Relaxed crystal structures

MnOF (Pmn21), relaxed in r2SCAN+rVV10:
{"group": "Pmn2_1", "cell": {"a": 3.722, "b": 5.472, "c": 3.167}, "sites": [["Mn", "2a", 0, 0.1708, 0], ["O", "2a", 0, 0.9152, 0.4265], ["F", "2a", 0, 0.3897, 0.5439]]}

CrOCl (Pmmn), relaxed in PBE+U:
{"group": "Pmmn", "origin": 2, "cell": {"a": 3.232, "b": 3.911, "c": 8.801}, "sites": [["Cr", "2a", 0.25, 0.25, 0.0971], ["O", "2b", 0.25, 0.75, 0.0464], ["Cl", "2b", 0.25, 0.75, 0.709]]}
